Relaxed structures: P63/mmc Be(0001) on P63/mmc Lu(0001)

7 cells of Be(0001) on 3 of Lu(0001), with [5-4-10] along [1-100]; the film is strained by +1.3% and +1.3% in the plane and +0.1% along its normal. The learned potential PET-MAD placed the film on the substrate, for up to three pairs of terminations. DFT then relaxed up to 6 Å on each side of the interface, with the rest of the substrate held and the rest of the film rigid, and the same atoms of each slab alone.

The interface (Be42Lu15), relaxed in r2SCAN+rVV10:
57
Lattice="0 6.0619 0 -5.2497 -3.0309 0 0 0 35.84" pbc="T T F"
Lu -1.753 1 6.818
Lu -3.503 4.031 6.818
Lu -0.003 4.031 6.818
Lu -1.752 -1.01 9.444
Lu -3.502 2.021 9.444
Lu -0.003 2.021 9.444
Lu -3.5 -2.021 12.158
Lu -1.75 1.01 12.158
Lu 0 4.041 12.158
Lu -5.226 -0.998 14.851
Lu -3.494 2.006 14.853
Lu -1.711 5.035 14.854
Lu -3.493 -2.016 17.535
Lu -1.741 1.014 17.51
Lu -5.239 1.014 17.641
Be -3.722 -0.67 20.018
Be -1.478 -0.329 19.988
Be -3.029 1.467 19.988
Be -0.697 1.91 19.987
Be -4.53 3.169 20.021
Be -2.2 3.582 20.016
Be -5.234 1.016 20.251
Be -1.734 1.019 21.825
Be -4.735 -1.562 21.854
Be -2.47 -1.152 21.856
Be -3.962 0.579 21.894
Be -3.246 2.742 21.855
Be -1.003 3.171 21.895
Be -0.238 5.372 21.894
Be -3.732 -0.717 23.663
Be -1.486 -0.278 23.66
Be -5.232 1.017 23.667
Be -2.977 1.45 23.66
Be -0.735 1.876 23.661
Be -4.482 3.184 23.665
Be -2.236 3.614 23.663
Be -4.736 -1.582 25.46
Be -2.486 -1.149 25.46
Be -3.986 0.583 25.46
Be -1.736 1.016 25.46
Be -3.236 2.748 25.46
Be -0.986 3.181 25.46
Be -0.236 5.346 25.46
Be -3.736 -0.713 27.244
Be -1.486 -0.28 27.244
Be -5.236 1.019 27.244
Be -2.986 1.452 27.244
Be -0.737 1.885 27.244
Be -4.486 3.184 27.244
Be -2.236 3.617 27.244
Be -4.736 -1.579 29.069
Be -2.486 -1.146 29.069
Be -3.986 0.586 29.069
Be -1.736 1.019 29.069
Be -3.236 2.751 29.069
Be -0.986 3.184 29.069
Be -0.236 5.349 29.069

The strained slab of P63/mmc Be(0001) alone (Be42), relaxed in r2SCAN+rVV10:
42
Lattice="0 6.0619 0 -5.2497 -3.0309 0 0 0 22.4" pbc="T T F"
Be -3.733 -0.717 6.677
Be -1.484 -0.284 6.677
Be -5.233 1.015 6.677
Be -2.983 1.448 6.677
Be -0.734 1.881 6.677
Be -4.483 3.18 6.677
Be -2.233 3.613 6.677
Be -4.734 -1.583 8.499
Be -2.484 -1.15 8.499
Be -3.984 0.582 8.499
Be -1.734 1.015 8.499
Be -3.234 2.747 8.499
Be -0.984 3.18 8.499
Be -0.234 5.345 8.499
Be -3.733 -0.718 10.292
Be -1.483 -0.285 10.292
Be -5.233 1.014 10.292
Be -2.983 1.447 10.292
Be -0.733 1.88 10.292
Be -4.483 3.179 10.292
Be -2.233 3.612 10.292
Be -4.737 -1.584 12.089
Be -2.487 -1.151 12.089
Be -3.987 0.581 12.089
Be -1.737 1.014 12.089
Be -3.237 2.746 12.089
Be -0.987 3.179 12.089
Be -0.237 5.344 12.089
Be -3.737 -0.715 13.873
Be -1.487 -0.282 13.873
Be -5.237 1.017 13.873
Be -2.987 1.45 13.873
Be -0.737 1.883 13.873
Be -4.487 3.182 13.873
Be -2.237 3.615 13.873
Be -4.736 -1.581 15.698
Be -2.486 -1.147 15.698
Be -3.986 0.585 15.698
Be -1.736 1.018 15.698
Be -3.236 2.75 15.698
Be -0.986 3.183 15.698
Be -0.236 5.347 15.698
